Relaxed structures from a DFT study of one added water molecule (whole or as two hydroxyls) in amorphous In-Ga-Zn oxide (In:Ga:Zn = 2:1:3)

They can include metastable forms and reference structures, such as a clean host or a free molecule. Learned potentials proposed many of the starting structures, and made any amorphous part.

A periodic cell (Ga12H2In24O91Zn36), relaxed in r2SCAN:
165
Lattice="12.6289 0 0 0 12.6289 0 0 0 12.6289" pbc="T T T"
O 4.72 0.885 0.131
H 3.487 2.063 0.053
O 8.457 2.64 0.126
O 2.953 2.826 0.361
O 5.795 4.154 0.514
O 10.239 4.954 0.502
Zn 11.838 11.917 0.517
O 0.243 7.007 0.672
O 0.672 0.57 0.833
O 0.406 3.833 0.753
O 7.542 7.189 0.779
O 8.681 10.378 0.795
Zn 11.841 8.718 1.064
In 6.65 11.296 1.108
Zn 9.199 1.304 1.237
Zn 8.88 5.949 1.595
Zn 1.514 2.322 1.654
In 1.428 5.565 1.704
O 1.959 10.195 1.743
In 11.372 3.748 1.938
Zn 4.482 1.029 2.024
Zn 1.72 12.105 2.053
In 5.94 7.83 2.198
O 8.136 0.004 2.292
O 6.099 2.213 2.27
O 5.047 5.976 2.273
O 10.928 11.83 2.261
Ga 6.029 4.229 2.421
Ga 9.264 11.123 2.429
O 6.736 9.766 2.612
O 10.044 2.331 2.748
O 5.461 12.079 2.723
O 2.782 1.126 2.822
O 7.805 4.717 2.867
O 2.507 4.194 3.032
Ga 2.455 8.922 3.017
O 11.809 8.871 2.96
O 0.142 2.42 3.107
O 12.402 5.154 3.123
O 9.72 6.852 3.053
O 2.191 7.083 3.052
O 4.284 8.978 3.094
Zn 11.649 6.89 3.283
In 11.592 0.78 3.449
Ga 5.011 10.574 3.738
O 0.634 12.081 3.691
In 6.734 0.84 3.842
Zn 8.917 3.411 3.943
In 3.711 5.793 3.907
O 9.157 10.275 4.025
Zn 3.755 2.651 4.102
O 5.062 4.072 4.087
O 6.752 7.572 4.095
Zn 0.001 10.307 4.14
Ga 7.634 9.208 4.33
In 0.971 3.884 4.487
In 8.318 6.246 4.522
Zn 10.53 8.647 4.625
O 3.507 11.321 4.563
O 1.624 9.277 4.667
In 2.202 0.353 4.774
O 4.946 1.323 5.068
O 7.585 2.495 5.066
O 6.144 10.053 5.229
O 9.588 4.696 5.338
O 11.919 6.985 5.266
O 10.948 0.463 5.382
O 2.232 2.366 5.405
O 7.83 12.444 5.409
O 8.868 8.123 5.487
O 2.212 5.524 5.595
H 5.618 6.015 5.625
Zn 6.068 3.635 5.711
O 4.723 6.444 5.75
In 1.314 7.448 5.668
O 11.474 10.006 5.705
Zn 9.987 11.362 5.685
O 12.102 3.413 5.855
Zn 11.354 5.261 5.983
O 7.024 5.351 6.007
Zn 5.24 8.426 6.12
In 2.76 10.503 6.335
Ga 8.087 1.331 6.442
Ga 11.355 1.864 6.534
O 1.421 12.097 6.514
O 3.418 8.603 6.696
In 6.833 11.215 6.947
Zn 8.612 4.516 6.998
In 4.676 1.199 7.145
O 9.629 1.984 7.164
O 8.942 10.623 7.16
Zn 1.618 2.47 7.273
O 4.969 3.4 7.333
O 4.675 11.55 7.308
In 3.635 5.237 7.377
Zn 8.835 8.601 7.364
Zn 11.934 9.189 7.422
Zn 6.729 6.589 7.502
O 6.737 8.531 7.475
O 0.835 7.947 7.644
O 6.773 0.831 7.708
O 11.603 5.445 7.925
O 12.531 1.647 7.983
O 8.645 6.355 8.055
O 1.964 4.181 8.207
O 2.972 1.399 8.291
O 7.961 3.601 8.486
In 0.653 12.143 8.501
O 5.422 5.785 8.624
O 10.464 8.315 8.571
Zn 2.671 8.557 8.589
O 2.289 10.621 8.638
Ga 10.38 6.487 8.738
O 11.885 10.597 8.786
In 0.786 6.043 8.883
Zn 9.056 2.174 9.016
O 2.818 6.648 8.996
Ga 4.058 11.038 9.008
Zn 9.284 11.007 9.009
O 7.135 10.963 9.079
In 6.076 3.837 9.344
Zn 6.434 9.146 9.35
Zn 2.996 2.878 9.567
Zn 12.426 3.024 9.588
O 4.514 9.329 9.597
O 9.226 0.315 9.72
In 6.811 0.188 9.935
Zn 7.99 6.424 9.96
O 4.712 12.322 10.118
Zn 4.244 6.171 10.204
O 10.555 2.669 10.323
O 12.417 0.116 10.411
O 4.216 4.098 10.441
O 9.934 5.847 10.45
O 6.512 2.134 10.473
O 0.058 4.807 10.502
O 0.097 7.521 10.453
In 11.542 9.328 10.476
O 1.409 2.37 10.598
O 7.499 8.137 10.56
Ga 10.769 0.828 10.692
O 9.638 10.255 10.764
O 7.348 4.916 10.933
In 9.216 4.011 11.437
Zn 1.26 0.731 11.588
Zn 4.521 8.843 11.577
Zn 1.382 3.949 11.721
O 2.568 8.836 11.714
In 11.553 6.188 11.812
O 4.934 6.985 11.756
Zn 1.642 7.219 11.78
Zn 8.99 11.692 11.878
O 2.453 11.787 11.878
Ga 4.284 11.98 11.864
O 7.239 12.512 12.069
In 8.644 8.666 12.166
Zn 6.416 5.928 12.341
O 10.606 8.097 12.269
O 10.356 0.375 12.441
Zn 4.018 4.438 12.443
O 2.419 5.54 12.408
O 12.49 10.195 12.378
Ga 1.735 10.202 12.506
O 5.102 10.461 12.547
In 6.461 2.141 12.575

A periodic cell (Ga12H2In24O91Zn36), relaxed in HSE06:
165
Lattice="12.6289 0 0 0 12.6289 0 0 0 12.6289" pbc="T T T"
O 4.725 0.887 0.135
H 3.496 2.052 0.068
O 8.444 2.63 0.112
O 2.957 2.811 0.364
O 5.788 4.155 0.524
O 10.242 4.948 0.502
Zn 11.831 11.924 0.519
O 0.226 6.984 0.667
O 0.678 0.557 0.825
O 0.409 3.82 0.762
O 7.54 7.193 0.785
O 8.677 10.38 0.797
Zn 11.849 8.71 1.059
In 6.648 11.289 1.113
Zn 9.198 1.311 1.239
Zn 8.878 5.951 1.604
Zn 1.516 2.306 1.654
In 1.426 5.555 1.699
O 1.959 10.186 1.747
In 11.382 3.745 1.934
Zn 4.492 1.015 2.027
Zn 1.717 12.099 2.058
In 5.957 7.83 2.228
O 8.124 0.01 2.288
O 6.097 2.214 2.277
O 5.065 5.988 2.297
O 10.905 11.863 2.255
Ga 6.027 4.234 2.427
Ga 9.251 11.138 2.43
O 6.753 9.761 2.612
O 10.05 2.351 2.739
O 5.475 12.073 2.734
O 2.789 1.11 2.829
O 7.798 4.727 2.874
O 2.493 4.198 3.035
O 2.222 7.073 3.01
Ga 2.474 8.908 3.007
O 11.805 8.862 2.959
O 0.136 2.406 3.104
O 12.406 5.141 3.113
O 9.716 6.848 3.063
O 4.298 8.996 3.088
Zn 11.644 6.875 3.286
In 11.59 0.779 3.45
O 0.623 12.071 3.69
In 6.731 0.851 3.844
Ga 5.009 10.583 3.752
Zn 8.914 3.426 3.945
In 3.704 5.783 3.902
O 9.158 10.293 4.024
Zn 3.749 2.638 4.117
O 5.045 4.068 4.079
O 6.76 7.591 4.117
Zn 0.024 10.28 4.152
Ga 7.638 9.228 4.334
In 0.966 3.871 4.474
In 8.319 6.261 4.527
Zn 10.53 8.657 4.61
O 3.505 11.331 4.574
O 1.646 9.244 4.659
In 2.179 0.34 4.77
O 4.956 1.327 5.072
O 7.585 2.504 5.066
O 6.152 10.07 5.233
O 9.582 4.713 5.342
O 11.929 6.976 5.257
O 10.962 0.466 5.376
O 2.211 2.346 5.39
O 7.808 12.469 5.41
O 8.874 8.137 5.479
O 2.211 5.534 5.584
H 5.606 6.022 5.623
Zn 6.064 3.65 5.7
O 4.713 6.44 5.747
In 1.304 7.439 5.667
O 11.482 9.995 5.71
Zn 10.008 11.357 5.695
O 12.101 3.413 5.839
Zn 11.353 5.259 5.99
O 7.02 5.367 5.992
Zn 5.258 8.429 6.119
In 2.786 10.519 6.347
Ga 8.076 1.35 6.446
Ga 11.362 1.865 6.528
O 1.427 12.084 6.515
O 3.446 8.638 6.706
In 6.833 11.248 6.944
Zn 8.593 4.53 6.997
In 4.689 1.213 7.138
O 9.637 1.961 7.158
O 8.932 10.645 7.162
Zn 1.632 2.463 7.27
O 4.959 3.409 7.318
O 4.685 11.562 7.314
In 3.636 5.234 7.372
Zn 8.829 8.619 7.351
Zn 11.936 9.174 7.434
Zn 6.732 6.576 7.507
O 6.747 8.514 7.483
O 0.847 7.935 7.633
O 6.768 0.834 7.709
O 11.61 5.47 7.929
O 12.54 1.643 7.967
O 8.64 6.323 8.078
O 1.971 4.187 8.193
O 3 1.41 8.276
O 7.917 3.549 8.435
In 0.649 12.125 8.492
O 5.419 5.766 8.616
O 10.446 8.313 8.559
Zn 2.687 8.556 8.574
O 2.302 10.637 8.635
Ga 10.374 6.49 8.741
O 11.923 10.57 8.805
In 0.788 6.047 8.884
Zn 9.064 2.177 9.005
O 2.814 6.642 8.988
Ga 4.068 11.042 9.008
Zn 9.248 11.018 9.022
O 7.122 10.981 9.07
In 6.078 3.833 9.345
Zn 6.441 9.15 9.349
Zn 2.993 2.884 9.559
Zn 12.428 3.017 9.596
O 4.521 9.34 9.605
O 9.217 0.318 9.728
In 6.796 0.192 9.947
Zn 8.003 6.432 9.984
O 4.713 12.314 10.13
Zn 4.246 6.157 10.191
O 10.542 2.671 10.324
O 12.414 0.14 10.382
O 4.225 4.092 10.438
O 6.497 2.132 10.48
O 0.058 4.818 10.498
O 9.942 5.839 10.451
O 0.079 7.525 10.452
In 11.535 9.329 10.484
O 1.413 2.378 10.599
O 7.512 8.15 10.574
Ga 10.761 0.829 10.685
O 9.644 10.255 10.765
O 7.362 4.909 10.935
In 9.219 4.011 11.456
Zn 1.259 0.724 11.577
Zn 4.505 8.841 11.58
Zn 1.366 3.953 11.725
O 4.935 6.981 11.738
O 2.557 8.831 11.734
In 11.544 6.195 11.803
Zn 1.627 7.217 11.79
Zn 8.982 11.692 11.88
O 2.462 11.784 11.886
Ga 4.291 11.978 11.873
O 7.225 12.495 12.067
In 8.644 8.67 12.18
Zn 6.408 5.93 12.345
O 10.596 8.097 12.268
O 10.352 0.373 12.428
Zn 4.008 4.419 12.435
O 2.412 5.534 12.414
O 12.492 10.196 12.381
Ga 1.736 10.206 12.511
In 6.452 2.151 12.576
O 5.103 10.464 12.559

A periodic cell (Ga12H2In24O91Zn36), relaxed in r2SCAN:
165
Lattice="12.6289 0 0 0 12.6289 0 0 0 12.6289" pbc="T T T"
H 3.521 1.979 0.011
O 4.667 0.892 0.103
O 8.363 2.681 0.104
O 3.046 2.798 0.351
Zn 4.305 5.617 0.395
O 10.242 4.933 0.476
Zn 11.831 11.957 0.497
H 3.852 3.342 0.608
O 5.367 3.985 0.649
O 0.197 6.998 0.687
O 8.733 10.381 0.74
O 0.696 0.593 0.817
O 0.486 3.814 0.754
O 7.57 7.297 0.772
Zn 11.809 8.722 1.054
In 6.692 11.261 1.088
Zn 9.104 1.329 1.191
Zn 8.831 5.914 1.524
Zn 1.485 2.317 1.684
In 1.381 5.602 1.769
O 1.949 10.22 1.755
In 11.384 3.73 1.876
Zn 4.52 0.965 2.027
Zn 1.702 12.121 2.059
O 6.177 2.098 2.245
O 4.923 6.132 2.188
In 5.973 7.888 2.222
O 10.957 11.812 2.248
O 8.164 12.595 2.275
Ga 6.073 4.037 2.385
Ga 9.298 11.086 2.396
O 6.851 9.734 2.576
O 10.027 2.33 2.688
O 5.492 12.041 2.709
O 2.799 1.158 2.796
O 7.77 4.693 2.801
O 11.756 8.864 2.949
O 2.511 4.225 3.026
O 9.619 6.832 2.993
Ga 2.46 8.953 3.027
O 0.112 2.414 3.127
O 12.344 5.154 3.109
O 2.204 7.113 3.117
O 4.291 9.053 3.12
Zn 11.521 6.869 3.276
In 11.515 0.793 3.452
O 0.589 12.12 3.673
In 6.794 0.791 3.839
Ga 4.947 10.65 3.793
Zn 8.947 3.421 3.936
O 5.065 4.069 3.974
In 3.76 5.811 3.988
O 9.172 10.303 4.022
Zn 3.746 2.648 4.064
Zn 12.583 10.33 4.094
O 6.629 7.588 4.189
Ga 7.639 9.227 4.314
In 0.938 3.899 4.475
In 8.274 6.23 4.502
O 1.585 9.334 4.641
O 3.458 11.421 4.569
Zn 10.545 8.665 4.672
In 2.112 0.409 4.766
O 4.997 1.376 5.042
O 7.607 2.466 5.016
O 11.872 7.009 5.248
O 6.141 10.102 5.176
O 9.649 4.697 5.276
O 10.884 0.485 5.394
O 2.243 2.402 5.39
O 8.848 8.121 5.404
O 7.842 12.414 5.446
O 2.061 5.5 5.541
Zn 6.044 3.66 5.626
In 1.278 7.474 5.593
O 11.485 10.036 5.712
Zn 9.95 11.35 5.686
O 12.125 3.396 5.899
O 4.612 6.33 5.904
Zn 5.199 8.344 5.867
O 7.145 5.205 5.966
Zn 11.365 5.266 6.011
In 2.704 10.55 6.319
Ga 8.075 1.333 6.429
O 1.354 12.133 6.495
Ga 11.316 1.873 6.559
O 3.435 8.674 6.579
In 6.821 11.144 6.944
Zn 8.677 4.531 6.998
In 4.68 1.207 7.107
Zn 6.348 6.491 7.108
O 8.919 10.515 7.136
O 9.581 2.061 7.163
Zn 1.532 2.445 7.244
In 3.473 5.15 7.247
O 4.968 3.457 7.296
Zn 8.748 8.459 7.326
O 4.685 11.575 7.286
O 6.663 8.456 7.37
Zn 11.935 9.188 7.424
O 0.875 7.958 7.603
O 6.772 0.874 7.717
O 11.631 5.472 7.943
O 8.738 6.429 7.889
O 12.484 1.628 8.015
O 2.947 1.386 8.217
O 1.867 4.144 8.183
Zn 2.764 8.505 8.456
In 0.637 12.152 8.494
O 8.087 3.761 8.638
O 10.508 8.333 8.615
O 2.288 10.632 8.591
Ga 10.378 6.502 8.753
O 11.859 10.622 8.773
O 5.842 5.904 8.86
In 0.807 6.07 8.872
O 2.899 6.584 8.871
Zn 9.038 2.181 9.032
Ga 4.059 11.028 8.967
Zn 9.31 10.957 8.954
O 7.11 10.876 9.065
In 6.074 3.784 9.277
Zn 6.422 8.995 9.254
Zn 2.99 2.841 9.506
O 4.495 9.297 9.547
Zn 7.755 6.198 9.563
O 9.238 0.296 9.685
Zn 12.466 3.062 9.658
In 6.819 0.123 9.906
Zn 4.268 6.013 10.114
O 4.713 12.291 10.102
O 10.579 2.675 10.33
O 4.221 4.056 10.257
O 12.424 0.108 10.421
O 6.546 2.091 10.402
O 9.935 5.83 10.431
O 0.146 7.53 10.441
In 11.555 9.319 10.445
O 0.172 4.837 10.55
O 7.434 7.956 10.569
Ga 10.777 0.837 10.667
O 1.459 2.388 10.65
O 9.616 10.245 10.731
O 7.316 4.908 11.04
In 9.185 4.032 11.393
Zn 4.456 8.897 11.507
Zn 1.27 0.718 11.566
Zn 1.576 4.008 11.742
O 4.848 6.99 11.714
In 11.549 6.17 11.778
Zn 1.587 7.237 11.814
O 2.555 8.83 11.795
Zn 8.995 11.714 11.841
Ga 4.29 11.959 11.849
Zn 6.683 6.48 11.889
O 2.457 11.775 11.858
O 7.218 12.489 12.043
In 8.696 8.698 12.054
O 10.639 8.102 12.208
O 10.339 0.405 12.423
O 12.473 10.214 12.376
In 6.366 2.22 12.471
O 2.459 5.619 12.513
Ga 1.71 10.221 12.521
O 5.11 10.445 12.542

A periodic cell (Ga12H2In24O91Zn36), relaxed in HSE06:
165
Lattice="12.6289 0 0 0 12.6289 0 0 0 12.6289" pbc="T T T"
H 3.537 1.977 0.027
O 4.677 0.897 0.102
O 8.347 2.667 0.085
O 3.056 2.788 0.362
Zn 4.302 5.633 0.412
O 10.245 4.925 0.477
Zn 11.824 11.96 0.501
H 3.848 3.341 0.615
O 5.363 3.989 0.663
O 0.178 6.973 0.686
O 8.729 10.382 0.743
O 0.7 0.579 0.811
O 0.486 3.801 0.764
O 7.571 7.306 0.774
Zn 11.818 8.716 1.047
In 6.688 11.258 1.091
Zn 9.101 1.335 1.193
Zn 8.822 5.912 1.53
Zn 1.483 2.299 1.687
In 1.375 5.591 1.77
O 1.948 10.209 1.763
In 11.391 3.725 1.872
Zn 4.528 0.954 2.025
Zn 1.698 12.113 2.066
O 4.925 6.151 2.201
In 5.986 7.889 2.24
O 10.932 11.844 2.243
O 6.168 2.102 2.26
O 8.146 12.601 2.269
Ga 6.065 4.035 2.395
Ga 9.284 11.103 2.395
O 6.863 9.729 2.569
O 10.032 2.347 2.68
O 5.5 12.036 2.718
O 2.805 1.143 2.802
O 7.755 4.698 2.805
O 11.754 8.854 2.947
O 2.495 4.229 3.034
O 9.612 6.821 2.999
Ga 2.475 8.94 3.026
O 0.104 2.402 3.122
O 12.345 5.139 3.1
O 2.218 7.104 3.088
O 4.301 9.065 3.122
Zn 11.514 6.852 3.269
In 11.513 0.793 3.453
O 0.581 12.11 3.675
In 6.784 0.801 3.843
Ga 4.942 10.659 3.804
Zn 8.937 3.434 3.935
O 5.043 4.071 3.971
In 3.746 5.806 3.981
O 9.172 10.321 4.019
Zn 3.737 2.637 4.076
Zn 12.605 10.307 4.108
O 6.636 7.607 4.199
Ga 7.642 9.246 4.312
In 0.93 3.885 4.466
In 8.275 6.247 4.507
O 1.604 9.3 4.645
O 3.454 11.425 4.58
Zn 10.546 8.671 4.654
In 2.097 0.395 4.763
O 4.997 1.378 5.047
O 7.6 2.475 5.019
O 11.863 6.999 5.234
O 6.151 10.121 5.174
O 9.634 4.712 5.279
O 10.895 0.481 5.385
O 2.218 2.381 5.375
O 8.851 8.136 5.391
O 7.815 12.436 5.447
O 2.043 5.502 5.527
Zn 6.039 3.684 5.617
In 1.246 7.457 5.585
O 11.493 10.02 5.718
Zn 9.969 11.338 5.695
O 12.109 3.39 5.874
O 4.583 6.33 5.898
Zn 5.22 8.354 5.858
O 7.136 5.232 5.951
Zn 11.357 5.258 6.016
In 2.725 10.562 6.332
Ga 8.066 1.347 6.429
O 1.364 12.123 6.497
Ga 11.322 1.866 6.551
O 3.483 8.719 6.597
In 6.823 11.171 6.936
Zn 8.653 4.558 6.997
In 4.699 1.219 7.101
Zn 6.315 6.481 7.116
O 8.907 10.529 7.139
O 9.59 2.029 7.157
Zn 1.55 2.426 7.244
In 3.451 5.145 7.226
O 4.961 3.48 7.286
Zn 8.745 8.455 7.313
O 4.705 11.592 7.292
O 6.669 8.438 7.373
Zn 11.948 9.177 7.436
O 0.897 7.942 7.587
O 6.771 0.892 7.722
O 11.65 5.496 7.941
O 8.757 6.424 7.897
O 12.496 1.615 7.993
O 2.983 1.399 8.203
O 1.866 4.142 8.169
Zn 2.789 8.494 8.438
In 0.639 12.136 8.486
O 8.062 3.735 8.609
O 10.51 8.333 8.615
O 2.308 10.653 8.585
Ga 10.391 6.506 8.757
O 11.919 10.59 8.797
O 5.868 5.899 8.877
In 0.816 6.068 8.877
O 2.902 6.568 8.859
Zn 9.052 2.183 9.018
Ga 4.075 11.03 8.963
Zn 9.246 10.959 8.973
O 7.096 10.897 9.054
Zn 6.423 8.998 9.248
In 6.075 3.783 9.269
Zn 2.993 2.846 9.5
Zn 7.77 6.2 9.568
O 4.502 9.305 9.558
O 9.228 0.296 9.693
Zn 12.472 3.055 9.673
In 6.802 0.134 9.917
Zn 4.281 6.005 10.104
O 4.715 12.282 10.111
O 4.236 4.053 10.245
O 10.571 2.673 10.332
O 12.423 0.136 10.393
O 6.519 2.093 10.407
O 9.955 5.811 10.426
O 0.138 7.525 10.441
In 11.547 9.311 10.445
O 0.179 4.844 10.551
O 7.449 7.97 10.576
Ga 10.768 0.833 10.661
O 1.469 2.392 10.653
O 9.618 10.238 10.732
O 7.344 4.916 11.048
In 9.191 4.031 11.41
Zn 4.441 8.897 11.515
Zn 1.268 0.709 11.558
O 4.849 6.984 11.713
Zn 1.569 4.008 11.752
In 11.544 6.17 11.771
Zn 1.573 7.236 11.828
O 2.545 8.826 11.815
Zn 8.987 11.711 11.842
Zn 6.689 6.499 11.878
O 2.467 11.773 11.873
Ga 4.298 11.96 11.856
O 7.205 12.459 12.033
In 8.701 8.703 12.064
O 10.635 8.1 12.199
O 10.335 0.4 12.41
O 12.477 10.214 12.38
In 6.35 2.248 12.464
O 2.454 5.618 12.533
Ga 1.712 10.225 12.529
O 5.106 10.448 12.554
